Relaxed point defects in Ga2S3 (P61)

Each is one defect in a periodic cell, named by the atoms that it adds and removes. Nearby atoms may have rearranged, and its site needn't be the most stable one. Unless it was free, the lattice is the bulk crystal's, which may come from another functional.

One S vacancy (Ga36S53, charge +2), relaxed in r2SCAN:
89
Lattice="9.7198 5.6117 0 0 11.2234 0 0 0 18.1397" pbc="T T T"
Ga 5.424 13.036 0.045
S 1.004 1.738 0.252
S 0.925 9.334 0.609
S 4.21 3.705 0.667
S 0.965 5.593 0.71
S 7.421 5.603 0.746
S 7.44 9.423 0.712
S 4.21 11.189 0.694
S 4.216 7.487 0.813
S 7.486 13.114 0.804
Ga 8.698 7.499 1.054
Ga 0.994 9.181 2.928
Ga 4.236 3.539 2.974
Ga 1.07 5.645 3.038
Ga 7.364 9.381 3.018
Ga 4.24 11.254 3.018
Ga 7.405 5.495 3.054
S 8.571 7.46 3.425
S 2.045 3.664 3.712
S 5.22 5.543 3.703
S 2.013 11.158 3.656
S 8.547 11.21 3.729
S 2.034 7.456 3.822
S 5.242 9.289 3.766
S 5.268 13.023 3.836
S 8.545 14.872 3.755
Ga 2.096 3.79 6.046
Ga 5.46 5.534 6.019
Ga 2.238 11.139 5.977
Ga 8.743 11.162 6.039
Ga 5.334 9.443 6.095
Ga 8.581 15.023 6.08
S 1.075 1.812 6.706
S 4.323 3.658 6.735
S 7.549 5.653 6.709
S 4.301 7.442 6.697
S 1.068 9.298 6.743
S 7.555 9.294 6.734
S 7.556 13.042 6.754
S 1.063 5.554 6.863
S 4.255 11.191 6.869
Ga 1.251 1.948 9.016
Ga 4.267 3.735 9.045
Ga 4.434 7.58 8.989
Ga 7.519 9.333 9.069
Ga 1.024 9.392 9.061
Ga 7.745 13.16 9.052
S 5.466 5.61 9.675
S 2.23 7.505 9.711
S 2.274 11.223 9.735
S 8.763 7.489 9.768
S 8.727 11.184 9.766
S 5.524 13.141 9.805
S 2.254 3.706 9.912
S 5.481 9.289 9.907
S 8.705 14.951 9.891
Ga 5.488 5.736 11.931
Ga 2.193 7.697 12.003
Ga 2.218 11.201 12.037
Ga 8.72 7.692 12.08
Ga 8.709 11.14 12.075
Ga 5.604 13.272 12.092
S 1.263 1.996 12.715
S 1.225 5.699 12.728
S 7.666 5.709 12.655
S 4.455 11.362 12.731
S 4.381 7.563 12.788
S 7.748 13.083 12.845
S 1.224 9.448 12.921
S 7.739 9.399 13.016
S 4.919 3.923 13.218
Ga 6.709 4.903 14.626
Ga 1.72 1.986 14.922
Ga 1.001 5.761 15.014
Ga 4.286 11.231 15.033
Ga 4.308 7.434 15.099
Ga 7.649 12.866 15.176
S 8.446 14.986 15.696
S 2.312 3.961 15.772
S 2.107 7.619 15.806
S 5.393 9.381 15.777
S 2.216 11.316 15.826
S 5.436 13.052 15.844
S 8.752 11.149 15.962
S 5.53 5.923 16.148
Ga 8.408 14.904 18.05
Ga 1.996 3.689 18.103
Ga 2.168 7.464 18.132
Ga 5.231 9.243 18.09

One S vacancy (Ga36S53, charge -2), relaxed in r2SCAN:
89
Lattice="9.7198 5.6117 0 0 11.2234 0 0 0 18.1397" pbc="T T T"
S 4.218 3.72 0.645
S 7.471 9.329 0.626
S 1.015 5.624 0.688
S 7.509 5.636 0.707
S 0.981 9.335 0.661
S 4.28 11.236 0.685
S 0.997 1.938 0.827
S 4.238 7.556 0.832
S 7.485 13.165 0.83
Ga 4.31 3.554 2.948
Ga 7.566 9.163 2.935
Ga 1.122 5.617 3.008
Ga 7.609 5.625 3.026
Ga 1.075 9.158 2.963
Ga 4.366 11.23 3
S 2.143 3.677 3.729
S 5.375 5.501 3.68
S 5.39 9.286 3.711
S 2.14 11.106 3.675
S 8.611 11.121 3.653
S 8.628 14.905 3.75
S 2.097 7.414 3.829
S 8.585 7.427 3.828
S 5.321 13.031 3.833
Ga 5.55 5.495 6.008
Ga 5.424 9.379 6.045
Ga 2.323 11.115 5.998
Ga 8.775 11.118 5.985
Ga 2.171 3.772 6.067
Ga 8.649 14.982 6.094
S 1.17 1.777 6.68
S 4.406 7.398 6.721
S 7.621 9.264 6.7
S 7.626 12.996 6.716
S 4.371 3.669 6.759
S 1.091 5.538 6.819
S 7.585 5.54 6.833
S 1.137 9.285 6.763
S 4.356 11.129 6.844
Ga 1.194 1.903 9.036
Ga 7.615 9.315 9.048
Ga 4.279 3.726 9.117
Ga 4.495 7.524 9.066
Ga 1.056 9.35 9.118
Ga 7.751 13.037 9.078
S 8.746 7.427 9.673
S 2.266 7.473 9.736
S 2.184 3.725 9.786
S 5.479 5.579 9.788
S 2.27 11.199 9.765
S 5.501 13.114 9.78
S 8.693 14.906 9.815
S 5.544 9.276 9.881
S 8.649 11.144 9.881
Ga 5.379 5.564 12.15
Ga 2.096 7.551 12.079
Ga 2.238 11.177 12.115
Ga 5.442 13.387 12.119
Ga 8.59 8.104 12.154
Ga 7.857 10.821 12.49
S 0.959 5.698 12.736
S 4.519 11.3 12.748
S 1.232 1.867 12.779
S 4.184 3.838 12.809
S 7.553 5.788 12.771
S 4.325 7.535 12.8
S 7.578 13.491 12.795
S 1.199 9.396 12.898
Ga 1.176 1.793 15.028
Ga 0.9 5.726 14.971
Ga 7.402 5.724 15.012
Ga 4.234 11.328 15.024
Ga 7.571 13.153 15.012
Ga 4.313 7.414 15.094
S 2.079 3.84 15.764
S 2.118 7.544 15.82
S 8.669 7.542 15.766
S 5.371 9.409 15.75
S 8.573 11.342 15.836
S 5.373 13.192 15.807
S 8.608 15.089 15.795
S 5.416 5.725 15.985
S 2.242 11.324 15.966
Ga 1.993 3.672 18.04
Ga 5.253 9.28 18.045
Ga 2.207 7.472 18.116
Ga 8.705 7.471 18.068
Ga 5.462 13.093 18.097
Ga 8.478 14.911 18.067

One S vacancy (Ga36S53, charge +1, atomic moments summing to 0.6 μB), relaxed in r2SCAN:
89
Lattice="9.7198 5.6117 0 0 11.2234 0 0 0 18.1397" pbc="T T T"
Ga 5.427 13.054 0.009
S 1.028 1.765 0.279
S 0.928 9.341 0.608
S 4.225 3.717 0.661
S 0.987 5.606 0.691
S 7.437 5.61 0.74
S 7.444 9.434 0.703
S 4.214 11.214 0.69
S 4.216 7.529 0.812
S 7.479 13.133 0.808
Ga 8.712 7.513 1.041
Ga 1.006 9.181 2.917
Ga 4.235 3.54 2.953
Ga 7.419 5.496 3.044
Ga 1.08 5.645 3.007
Ga 7.371 9.381 3.003
Ga 4.258 11.262 3.001
S 8.579 7.464 3.419
S 2.048 3.668 3.705
S 5.234 5.539 3.698
S 2.03 11.156 3.652
S 8.559 11.205 3.724
S 2.027 7.452 3.828
S 5.256 9.297 3.768
S 5.259 13.033 3.848
S 8.559 14.876 3.755
Ga 2.119 3.789 6.037
Ga 5.472 5.532 6.013
Ga 2.255 11.146 5.972
Ga 8.76 11.165 6.034
Ga 5.355 9.44 6.097
Ga 8.595 15.025 6.082
S 1.1 1.816 6.706
S 4.34 3.662 6.745
S 7.561 5.657 6.703
S 4.318 7.44 6.697
S 1.081 9.308 6.743
S 7.574 9.298 6.729
S 7.574 13.044 6.758
S 1.079 5.546 6.864
S 4.271 11.186 6.867
Ga 1.251 1.932 9.03
Ga 4.439 7.584 8.997
Ga 4.275 3.738 9.059
Ga 7.534 9.331 9.076
Ga 1.037 9.389 9.071
Ga 7.749 13.151 9.066
S 5.468 5.618 9.685
S 2.238 7.502 9.716
S 8.763 7.483 9.749
S 2.274 11.215 9.743
S 8.733 11.185 9.779
S 5.53 13.146 9.812
S 2.259 3.697 9.912
S 5.48 9.311 9.882
S 8.705 14.958 9.87
Ga 5.497 5.738 11.95
Ga 2.19 7.683 12.022
Ga 8.81 7.674 12.081
Ga 8.72 11.122 12.105
Ga 2.194 11.244 12.071
Ga 5.586 13.264 12.113
S 7.675 5.708 12.644
S 1.234 5.682 12.734
S 4.443 11.361 12.734
S 1.255 1.972 12.782
S 4.387 7.572 12.783
S 7.743 13.07 12.846
S 1.214 9.444 12.896
S 7.712 9.364 12.948
S 4.922 3.929 13.228
Ga 6.737 4.916 14.618
Ga 4.181 11.299 15.039
Ga 1.069 5.659 15.052
Ga 4.332 7.469 15.101
Ga 1.016 1.877 15.204
Ga 7.666 12.847 15.179
S 2.329 3.855 15.735
S 8.462 14.982 15.689
S 2.115 7.591 15.784
S 5.378 9.436 15.761
S 5.449 13.071 15.83
S 8.77 11.12 15.94
S 2.174 11.271 15.853
S 5.567 5.954 16.138
Ga 2.021 3.717 18.011
Ga 8.415 14.906 18.034
Ga 2.18 7.479 18.099
Ga 5.228 9.274 18.057

One S vacancy (Ga36S53, charge -1, atomic moments summing to 0.7 μB), relaxed in r2SCAN:
89
Lattice="9.7198 5.6117 0 0 11.2234 0 0 0 18.1397" pbc="T T T"
S 7.464 9.34 0.639
S 4.225 3.728 0.657
S 1.011 5.624 0.689
S 7.499 5.622 0.693
S 0.979 9.341 0.657
S 4.254 11.236 0.694
S 0.992 1.933 0.823
S 4.244 7.548 0.824
S 7.494 13.131 0.8
Ga 4.305 3.56 2.964
Ga 1.107 5.627 3.011
Ga 7.59 5.624 3.016
Ga 1.066 9.166 2.965
Ga 7.551 9.165 2.95
Ga 4.348 11.243 3.013
S 2.127 3.679 3.724
S 5.359 5.515 3.685
S 5.369 9.293 3.716
S 2.121 11.123 3.683
S 8.596 11.128 3.662
S 8.611 14.903 3.737
S 2.087 7.42 3.835
S 8.569 7.422 3.83
S 5.323 13.038 3.84
Ga 5.545 5.513 6.006
Ga 5.41 9.395 6.04
Ga 2.308 11.122 6.003
Ga 8.774 11.127 5.983
Ga 2.155 3.784 6.05
Ga 8.638 14.996 6.07
S 1.149 1.792 6.694
S 4.396 7.413 6.727
S 7.61 9.271 6.705
S 7.618 13.01 6.715
S 4.357 3.677 6.75
S 1.08 5.535 6.844
S 1.122 9.288 6.762
S 7.574 5.537 6.853
S 4.335 11.131 6.865
Ga 1.196 1.938 9.029
Ga 7.579 9.347 9.028
Ga 4.281 3.737 9.087
Ga 4.5 7.55 9.055
Ga 1.039 9.371 9.098
Ga 7.74 13.102 9.057
S 2.272 7.505 9.737
S 8.74 7.501 9.741
S 5.496 13.1 9.739
S 2.218 3.715 9.846
S 5.475 5.592 9.785
S 2.234 11.226 9.776
S 8.693 11.181 9.807
S 5.54 9.299 9.906
S 8.696 14.926 9.857
Ga 5.393 5.58 12.124
Ga 2.155 7.648 12.058
Ga 8.518 8.046 12.146
Ga 2.115 11.226 12.105
Ga 5.431 13.302 12.059
Ga 8.444 10.83 12.273
S 4.376 11.316 12.743
S 1.123 1.939 12.808
S 1.143 5.699 12.752
S 7.587 5.759 12.76
S 4.369 7.56 12.796
S 7.588 13.127 12.774
S 4.333 3.804 12.878
S 1.142 9.415 12.904
Ga 0.963 5.714 15.017
Ga 7.402 5.697 15.022
Ga 4.186 11.326 15.037
Ga 1.124 1.816 15.075
Ga 4.324 7.424 15.099
Ga 7.571 13.045 15.052
S 2.117 3.82 15.777
S 8.625 7.539 15.783
S 2.125 7.556 15.821
S 5.352 9.424 15.752
S 8.618 11.24 15.81
S 5.379 13.158 15.812
S 8.582 15.028 15.762
S 5.407 5.714 15.968
S 2.188 11.322 15.958
Ga 2.003 3.674 18.065
Ga 2.205 7.476 18.131
Ga 8.687 7.477 18.094
Ga 5.246 9.292 18.059
Ga 5.449 13.086 18.12
Ga 8.478 14.895 18.061

One Ga vacancy (Ga35S54, charge -3), relaxed in r2SCAN:
89
Lattice="9.7198 5.6117 0 0 11.2234 0 0 0 18.1397" pbc="T T T"
Ga 2.006 3.564 0.014
Ga 2.207 7.536 0.03
Ga 5.359 9.356 0.04
Ga 5.437 13.097 0.048
Ga 8.363 14.952 0.041
S 4.311 3.808 0.627
S 7.504 9.298 0.612
S 1.066 5.655 0.659
S 7.521 5.654 0.692
S 0.948 9.366 0.673
S 4.157 11.274 0.676
S 7.533 13.007 0.716
S 4.27 7.559 0.77
S 0.946 2.038 0.958
Ga 7.545 9.098 2.798
Ga 4.261 3.563 2.909
Ga 1.072 5.625 2.945
Ga 7.574 5.634 2.885
Ga 1.035 9.15 2.948
Ga 4.285 11.267 2.971
S 2.073 3.66 3.695
S 5.325 5.481 3.679
S 5.34 9.342 3.69
S 2.058 11.129 3.684
S 8.585 11.081 3.665
S 8.577 14.901 3.732
S 5.25 13.046 3.844
S 2.033 7.405 3.86
S 8.307 7.404 4.008
Ga 5.564 5.497 5.942
Ga 8.809 11.1 5.937
Ga 2.176 3.809 5.98
Ga 5.401 9.41 5.968
Ga 2.311 11.116 5.959
Ga 8.631 15 6.012
S 1.166 1.797 6.692
S 4.415 7.401 6.687
S 7.64 12.992 6.692
S 4.357 3.681 6.758
S 1.107 9.29 6.753
S 7.581 9.303 6.752
S 1.067 5.477 6.91
S 7.536 5.451 6.933
S 4.307 11.095 6.89
Ga 1.246 1.948 8.991
Ga 4.499 7.553 8.987
Ga 7.741 13.155 8.99
Ga 4.291 3.769 9.063
Ga 1.051 9.371 9.064
Ga 7.525 9.373 9.063
S 2.283 7.511 9.722
S 8.754 7.514 9.717
S 5.523 13.121 9.715
S 5.469 5.618 9.785
S 2.228 11.224 9.775
S 8.717 11.22 9.781
S 2.254 3.683 9.897
S 5.482 9.304 9.89
S 8.734 14.9 9.897
Ga 2.2 7.669 12.046
Ga 5.427 13.27 12.039
Ga 5.408 5.606 12.132
Ga 8.682 7.649 12.06
Ga 2.137 11.231 12.113
Ga 8.631 11.218 12.121
S 7.631 5.693 12.726
S 4.372 11.321 12.749
S 1.128 1.936 12.804
S 1.144 5.72 12.752
S 4.363 7.549 12.809
S 7.615 9.411 12.845
S 7.591 13.156 12.814
S 4.379 3.795 12.859
S 1.148 9.414 12.878
Ga 0.995 5.673 15.109
Ga 7.522 5.8 15.11
Ga 4.179 11.304 15.094
Ga 0.988 1.828 15.201
Ga 4.36 7.458 15.18
Ga 7.589 13.056 15.177
S 2.136 3.788 15.78
S 5.414 5.641 15.805
S 2.14 7.555 15.817
S 5.364 9.442 15.795
S 8.643 11.241 15.847
S 5.369 13.14 15.827
S 8.566 15.029 15.824
S 8.611 7.553 15.864
S 2.143 11.283 15.892

One Ga vacancy (Ga35S54, charge -2, atomic moments summing to 0.6 μB), relaxed in r2SCAN:
89
Lattice="9.7198 5.6117 0 0 11.2234 0 0 0 18.1397" pbc="T T T"
Ga 2.218 7.525 0.019
Ga 5.332 9.328 0.027
Ga 5.432 13.059 0.02
Ga 8.379 14.958 0.021
S 4.228 3.738 0.637
S 7.467 9.373 0.634
S 1.034 5.656 0.67
S 7.617 5.696 0.694
S 0.957 9.344 0.67
S 4.154 11.255 0.685
S 4.271 7.53 0.782
S 7.503 13.056 0.752
S 0.809 2.057 0.876
Ga 7.513 9.112 2.82
Ga 4.294 3.566 2.934
Ga 7.59 5.633 2.898
Ga 1.067 5.641 2.975
Ga 1.035 9.154 2.95
Ga 4.311 11.248 2.983
S 2.09 3.664 3.674
S 5.34 5.495 3.664
S 5.328 9.319 3.716
S 2.073 11.131 3.672
S 8.582 11.089 3.668
S 8.582 14.903 3.738
S 2.053 7.414 3.846
S 5.267 13.037 3.849
S 8.359 7.419 3.975
Ga 5.547 5.491 5.944
Ga 8.791 11.1 5.946
Ga 2.146 3.767 5.993
Ga 5.393 9.402 6.002
Ga 2.303 11.107 5.961
Ga 8.626 14.995 6.025
S 1.138 1.778 6.685
S 4.339 3.667 6.741
S 4.401 7.392 6.694
S 1.108 9.279 6.748
S 7.632 12.991 6.7
S 7.582 9.292 6.756
S 1.079 5.488 6.857
S 7.524 5.456 6.92
S 4.303 11.111 6.88
Ga 1.241 1.939 8.994
Ga 4.494 7.546 8.998
Ga 7.741 13.153 9
Ga 4.289 3.759 9.06
Ga 1.052 9.366 9.064
Ga 7.521 9.37 9.067
S 2.276 7.503 9.729
S 8.746 7.501 9.713
S 5.52 13.113 9.716
S 5.472 5.608 9.784
S 2.237 11.219 9.766
S 8.719 11.213 9.782
S 2.244 3.688 9.875
S 5.478 9.303 9.892
S 8.735 14.905 9.897
Ga 2.204 7.67 12.049
Ga 8.679 7.654 12.043
Ga 5.431 13.272 12.038
Ga 5.415 5.601 12.132
Ga 2.147 11.221 12.098
Ga 8.635 11.213 12.118
S 4.377 11.317 12.747
S 1.142 1.946 12.774
S 1.15 5.714 12.756
S 7.638 5.712 12.762
S 4.371 7.544 12.813
S 7.598 13.155 12.812
S 4.385 3.794 12.873
S 1.161 9.417 12.892
S 7.639 9.407 12.878
Ga 1.01 1.808 15.117
Ga 0.968 5.698 15.095
Ga 7.534 5.812 15.14
Ga 4.192 11.302 15.083
Ga 4.365 7.452 15.171
Ga 7.597 13.07 15.168
S 2.122 3.794 15.769
S 5.432 5.659 15.844
S 2.143 7.55 15.818
S 5.365 9.438 15.8
S 5.377 13.143 15.819
S 8.588 15.036 15.822
S 8.684 7.536 15.937
S 2.165 11.315 15.917
S 8.636 11.259 15.877
Ga 1.975 3.648 18.075

One interstitial S atom (Ga36S55, charge -2), loosely relaxed in r2SCAN:
91
Lattice="9.7198 5.6117 0 0 11.2234 0 0 0 18.1397" pbc="T T T"
Ga 8.655 7.471 0.002
Ga 5.683 13.022 0.034
Ga 2.14 7.482 0.061
Ga 8.296 14.651 0.131
S 4.151 3.714 0.572
S 0.984 5.614 0.728
S 7.51 5.663 0.742
S 0.847 9.286 0.74
S 7.435 9.339 0.683
S 4.294 11.276 0.743
S 0.98 1.897 0.791
S 4.206 7.534 0.827
S 6.805 13.931 1.818
Ga 4.687 3.537 2.803
Ga 7.625 5.744 3.032
Ga 1.042 9.156 3.036
Ga 7.565 9.236 2.996
Ga 1.131 5.613 3.055
Ga 4.344 11.259 3.052
S 2.26 3.759 3.682
S 5.41 5.581 3.704
S 2.099 11.107 3.666
S 8.593 11.205 3.702
S 5.382 9.314 3.76
S 2.084 7.426 3.879
S 8.618 7.527 3.879
S 8.649 15.06 3.887
S 4.888 13.028 4.227
Ga 2.179 3.835 5.95
Ga 5.554 5.543 5.999
Ga 2.323 11.176 5.96
Ga 8.786 11.179 6.016
Ga 5.417 9.423 6.082
Ga 8.648 15.097 6.174
S 1.173 1.84 6.675
S 4.372 7.43 6.69
S 4.354 3.739 6.784
S 1.136 9.345 6.781
S 7.6 9.358 6.806
S 7.645 13.075 6.765
S 1.088 5.518 6.886
S 7.537 5.608 6.947
S 4.302 11.125 6.923
Ga 1.236 1.98 8.981
Ga 4.469 7.583 8.989
Ga 4.282 3.792 9.09
Ga 1.052 9.418 9.086
Ga 7.764 13.147 9.089
Ga 7.527 9.444 9.169
S 2.251 7.532 9.694
S 8.739 7.501 9.677
S 5.51 13.162 9.748
S 5.454 5.658 9.798
S 5.398 9.393 9.786
S 2.231 11.268 9.791
S 2.231 3.716 9.895
S 8.68 11.255 9.938
S 8.72 14.98 9.88
Ga 8.624 7.606 11.997
Ga 2.193 7.686 11.995
Ga 5.358 5.629 12.123
Ga 2.114 11.235 12.109
Ga 5.431 13.325 12.06
S 7.355 9.292 12.544
Ga 8.584 11.179 12.543
S 1.255 5.685 12.634
S 1.056 1.949 12.823
S 7.593 5.658 12.753
S 4.354 7.593 12.814
S 4.33 11.368 12.769
S 4.337 3.837 12.886
S 1.145 9.41 12.887
S 7.542 13.229 12.879
Ga 1.121 5.662 14.945
S 8.649 10.981 14.983
Ga 7.402 5.725 15.077
Ga 4.296 7.497 15.141
Ga 4.117 11.4 15.091
Ga 1.025 1.825 15.158
Ga 7.551 13.038 15.343
S 2.131 3.769 15.788
S 2.067 7.546 15.85
S 8.544 7.609 15.81
S 5.286 9.487 15.814
S 5.246 13.222 15.805
S 5.361 5.749 15.93
S 2.071 11.257 15.901
S 8.506 15.126 15.873
S 7.922 12.457 17.592
Ga 1.987 3.673 18.122
Ga 5.21 9.306 18.131

One interstitial S atom (Ga36S55, charge -1, atomic moments summing to 0.7 μB), relaxed in r2SCAN:
91
Lattice="9.7198 5.6117 0 0 11.2234 0 0 0 18.1397" pbc="T T T"
Ga 2.163 7.476 0.049
Ga 8.671 7.486 0.006
Ga 5.636 13.019 0.021
Ga 8.363 14.707 0.077
S 4.161 3.705 0.598
S 1.004 5.614 0.731
S 7.517 5.675 0.711
S 0.897 9.302 0.716
S 7.445 9.346 0.68
S 4.284 11.262 0.736
S 0.99 1.913 0.814
S 4.223 7.524 0.826
S 6.925 13.881 1.692
Ga 4.424 3.565 2.865
Ga 1.11 5.629 3.046
Ga 7.597 5.706 2.997
Ga 1.061 9.165 3.017
Ga 7.553 9.204 2.984
Ga 4.34 11.259 3.045
S 2.172 3.722 3.713
S 5.379 5.542 3.69
S 5.367 9.311 3.743
S 2.106 11.124 3.684
S 8.581 11.181 3.689
S 2.082 7.424 3.879
S 8.57 7.482 3.886
S 8.653 15.038 3.854
S 5.046 13.047 4.11
Ga 2.165 3.815 6.005
Ga 5.551 5.536 5.991
Ga 2.323 11.151 5.984
Ga 8.784 11.178 5.996
Ga 5.404 9.417 6.056
Ga 8.652 15.092 6.141
S 1.16 1.816 6.695
S 4.378 7.429 6.703
S 7.631 13.074 6.735
S 4.352 3.721 6.775
S 1.132 9.323 6.786
S 7.599 9.339 6.764
S 1.08 5.527 6.884
S 7.533 5.58 6.95
S 4.318 11.127 6.918
Ga 1.251 1.964 9.002
Ga 4.486 7.581 9.005
Ga 7.725 13.192 9.044
Ga 4.28 3.79 9.085
Ga 1.048 9.403 9.093
Ga 7.523 9.412 9.088
S 2.268 7.533 9.726
S 8.746 7.524 9.705
S 5.501 13.145 9.744
S 5.465 5.642 9.797
S 2.241 11.249 9.795
S 8.71 11.257 9.807
S 2.235 3.714 9.902
S 5.468 9.34 9.886
S 8.725 14.955 9.915
Ga 2.17 7.703 12.03
Ga 8.644 7.674 12.016
Ga 5.363 5.636 12.119
Ga 2.125 11.24 12.114
Ga 5.428 13.324 12.06
Ga 8.593 11.267 12.161
S 1.157 5.721 12.698
S 1.085 1.96 12.818
S 7.592 5.734 12.764
S 4.336 7.586 12.823
S 7.535 9.413 12.773
S 4.345 11.367 12.777
S 4.363 3.841 12.905
S 1.137 9.435 12.912
S 7.565 13.204 12.86
Ga 1.011 5.669 15.016
Ga 1.037 1.829 15.147
Ga 7.395 5.744 15.086
Ga 4.278 7.476 15.146
Ga 4.122 11.386 15.095
Ga 7.512 13.059 15.3
S 8.573 10.995 15.37
S 2.119 3.79 15.779
S 2.051 7.546 15.848
S 8.561 7.603 15.819
S 5.277 9.47 15.811
S 5.24 13.238 15.812
S 8.505 15.109 15.847
S 5.36 5.74 15.944
S 2.083 11.277 15.918
S 7.949 12.419 17.613
Ga 1.991 3.672 18.106
Ga 5.223 9.295 18.127

One interstitial Ga atom (Ga37S54, charge +3), loosely relaxed in r2SCAN:
91
Lattice="9.7198 5.6117 0 0 11.2234 0 0 0 18.1397" pbc="T T T"
S 4.258 3.78 0.649
S 1.045 9.406 0.64
S 7.49 5.648 0.72
S 1.021 5.652 0.709
S 7.5 9.409 0.658
S 4.309 11.253 0.733
S 1.04 1.924 0.779
S 7.551 13.187 0.774
S 4.3 7.584 0.856
Ga 4.338 3.61 3.001
Ga 7.559 9.223 3.002
Ga 1.139 5.672 3.07
Ga 7.621 5.663 3.08
Ga 1.152 9.262 3.093
S 5.595 13.089 3.504
S 2.164 3.7 3.737
S 5.382 5.576 3.689
S 8.622 11.182 3.682
S 8.668 14.925 3.723
S 2.211 7.469 3.77
S 8.676 7.476 3.753
S 5.396 9.296 3.792
S 2.099 11.262 3.759
Ga 4.415 11.357 4.126
Ga 5.532 5.478 6.009
Ga 8.771 11.136 6.007
Ga 2.145 3.812 6.082
Ga 5.448 9.217 6.117
Ga 2.074 11.151 6.092
Ga 8.59 14.983 6.07
S 4.332 11.21 6.491
S 4.347 3.627 6.737
S 4.315 7.346 6.733
S 7.562 13.002 6.7
S 1.051 1.857 6.76
S 1.087 5.582 6.838
S 7.57 5.557 6.824
S 1.086 9.246 6.786
S 7.631 9.264 6.768
Ga 7.695 13.145 9.019
Ga 1.189 1.978 9.071
Ga 4.261 3.733 9.074
Ga 4.443 7.517 9.053
Ga 0.992 9.351 9.129
Ga 7.496 9.361 9.097
S 5.485 5.588 9.749
S 2.22 7.478 9.747
S 8.685 7.478 9.748
S 5.374 9.406 9.715
S 2.218 11.224 9.734
S 5.469 13.08 9.721
S 8.712 11.203 9.761
S 2.218 3.73 9.903
S 8.652 14.931 9.885
Ga 2.183 7.672 12.041
Ga 8.633 7.676 12.036
Ga 5.432 13.299 12.019
Ga 5.374 5.573 12.059
Ga 2.152 11.198 12.05
Ga 8.624 11.199 12.073
S 7.612 5.7 12.729
S 4.387 7.553 12.747
S 4.386 11.315 12.731
S 1.13 1.943 12.769
S 1.143 5.705 12.75
S 7.618 13.16 12.778
S 4.412 3.798 12.932
S 1.174 9.429 12.922
S 7.642 9.42 12.932
Ga 1.026 1.949 15.041
Ga 0.914 5.748 15.025
Ga 7.396 5.711 15.005
Ga 4.353 7.41 15.033
Ga 4.344 11.328 15.012
Ga 7.59 13.053 15.075
S 5.386 9.414 15.727
S 8.606 15.076 15.725
S 2.135 3.836 15.751
S 2.167 7.56 15.801
S 8.596 7.569 15.814
S 2.139 11.269 15.763
S 5.368 13.21 15.801
S 5.427 5.74 15.978
S 8.655 11.348 15.976
Ga 2.102 3.798 18.042
Ga 5.286 9.287 18.013
Ga 2.183 11.357 18.033
Ga 8.427 14.969 17.992
Ga 2.324 7.41 18.081
Ga 8.575 7.496 18.108
Ga 5.484 13.143 18.122

One interstitial Ga atom (Ga37S54, charge +1), relaxed in r2SCAN:
91
Lattice="9.7198 5.6117 0 0 11.2234 0 0 0 18.1397" pbc="T T T"
Ga 2.146 7.438 0.003
Ga 8.733 7.369 0.01
Ga 5.307 13.131 0
S 4.167 3.791 0.674
S 0.902 5.606 0.687
S 7.467 5.6 0.724
S 0.957 9.321 0.668
S 7.367 9.091 0.813
S 4.168 11.244 0.764
S 1.026 1.907 0.86
S 4.164 7.494 0.863
S 7.396 13.252 0.908
Ga 4.267 3.573 2.996
Ga 1.06 5.61 3.035
Ga 1.048 9.152 2.995
Ga 7.576 5.602 3.06
Ga 7.533 9.103 3.138
Ga 4.31 11.242 3.092
S 2.088 3.668 3.743
S 5.34 5.521 3.697
S 2.078 11.116 3.714
S 8.553 11.103 3.705
S 2.062 7.393 3.841
S 5.327 9.277 3.779
S 5.32 13.051 3.832
S 8.588 14.874 3.752
S 8.597 7.356 3.918
Ga 5.529 5.515 6.014
Ga 2.267 11.124 6.027
Ga 8.763 11.126 6.029
Ga 2.132 3.787 6.072
Ga 5.355 9.403 6.1
Ga 8.612 15.002 6.077
S 1.11 1.798 6.73
S 4.351 7.402 6.72
S 7.585 13.012 6.714
S 4.338 3.671 6.75
S 1.098 9.272 6.757
S 7.57 9.283 6.76
S 1.07 5.537 6.878
S 7.542 5.517 6.899
S 4.296 11.167 6.877
Ga 1.244 1.937 9.034
Ga 4.486 7.544 9.022
Ga 7.721 13.158 9.019
Ga 4.273 3.751 9.066
Ga 1.032 9.36 9.073
Ga 7.517 9.356 9.081
S 2.263 7.494 9.717
S 8.738 7.486 9.739
S 5.491 13.095 9.708
S 5.484 5.594 9.772
S 2.236 11.205 9.779
S 8.721 11.208 9.769
S 2.24 3.693 9.91
S 5.475 9.305 9.901
S 8.712 14.917 9.901
Ga 2.211 7.686 12.008
Ga 8.67 7.672 12.035
Ga 5.412 13.28 12
Ga 5.391 5.588 12.082
Ga 2.149 11.197 12.093
Ga 8.649 11.203 12.083
S 1.199 5.692 12.68
S 7.619 13.19 12.729
S 1.137 1.931 12.804
S 7.625 5.714 12.76
S 4.388 7.548 12.788
S 4.39 11.318 12.756
S 4.443 3.794 12.943
S 1.191 9.402 12.937
S 7.671 9.418 12.931
Ga 1.127 5.736 14.966
Ga 7.556 13.179 15.008
Ga 1.097 1.819 15.104
Ga 7.408 5.759 15.054
Ga 4.347 7.454 15.096
Ga 4.186 11.353 15.054
S 8.713 11.358 15.669
S 2.121 3.812 15.783
S 2.145 7.582 15.817
S 5.327 9.441 15.824
S 5.356 13.238 15.797
S 8.605 15.085 15.776
S 8.626 7.569 15.853
S 5.409 5.727 15.963
S 2.184 11.333 15.97
Ga 7.224 11.2 17.516
Ga 1.955 3.683 18.087
Ga 5.11 9.271 18.121
Ga 8.489 14.939 18.079
